Relaxed crystal structures

Nb2O5 (C2/m), relaxed in r2SCAN:
{"group": "C2/m", "cell": {"a": 28.752, "b": 3.8, "c": 17.712, "beta": 125.08}, "sites": [["Nb", "4i", 0.0203, 0, 0.3707], ["Nb", "4i", 0.0613, 0, 0.1015], ["Nb", "4i", 0.0751, 0, 0.9024], ["Nb", "4i", 0.1122, 0, 0.6332], ["Nb", "4i", 0.1548, 0, 0.3714], ["Nb", "4i", 0.2079, 0, 0.9021], ["Nb", "4i", 0.2476, 0, 0.6325], ["Nb", "4i", 0.3417, 0, 0.8994], ["O", "4i", 0.015, 0, 0.9403], ["O", "4i", 0.0246, 0, 0.7828], ["O", "4i", 0.0522, 0, 0.6481], ["O", "4i", 0.0652, 0, 0.5004], ["O", "4i", 0.0919, 0, 0.3687], ["O", "4i", 0.102, 0, 0.2238], ["O", "4i", 0.1298, 0, 0.0742], ["O", "4i", 0.1447, 0, 0.9132], ["O", "4i", 0.1689, 0, 0.7802], ["O", "4i", 0.1875, 0, 0.6371], ["O", "4i", 0.2082, 0, 0.5012], ["O", "4i", 0.23, 0, 0.3581], ["O", "4i", 0.2734, 0, 0.0615], ["O", "4i", 0.2855, 0, 0.9148], ["O", "4i", 0.3041, 0, 0.7764], ["O", "4i", 0.3311, 0, 0.6404], ["O", "4i", 0.3764, 0, 0.3557], ["O", "4i", 0.4114, 0, 0.0551], ["O", "4i", 0.4255, 0, 0.9113], ["O", "4i", 0.4808, 0, 0.6472]]}

PbNb2O6 (R3m), relaxed in r2SCAN:
{"group": "R3m", "cell": {"a": 10.557, "c": 11.554}, "sites": [["Pb", "3a", 0, 0, 0], ["Pb", "3a", 0, 0, 0.3016], ["Pb", "3a", 0, 0, 0.6436], ["Nb", "18c", 0.0184, 0.3382, 0.1486], ["O", "9b", 0.0938, 0.9062, 0.1373], ["O", "9b", 0.1528, 0.8472, 0.8], ["O", "9b", 0.1814, 0.8186, 0.528], ["O", "9b", 0.2354, 0.7646, 0.187], ["O", "18c", 0.001, 0.2816, 0.3286]]}

SmNbO4 (C2/c), relaxed in r2SCAN:
{"group": "C2/c", "cell": {"a": 7.204, "b": 11.203, "c": 5.151, "beta": 131.66}, "sites": [["Sm", "4e", 0, 0.1285, 0.25], ["Nb", "4e", 0, 0.6075, 0.25], ["O", "8f", 0.1553, 0.2916, 0.6604], ["O", "8f", 0.2437, 0.4671, 0.1927]]}

PbNb2O6 (C2/c), relaxed in r2SCAN:
{"group": "C2/c", "cell": {"a": 17.163, "b": 4.924, "c": 5.63, "beta": 90.86}, "sites": [["Pb", "4e", 0, 0.2468, 0.25], ["Nb", "8f", 0.1706, 0.2589, 0.6805], ["O", "8f", 0.0747, 0.4106, 0.5996], ["O", "8f", 0.1419, 0.0399, 0.9302], ["O", "8f", 0.2196, 0.4425, 0.3552]]}
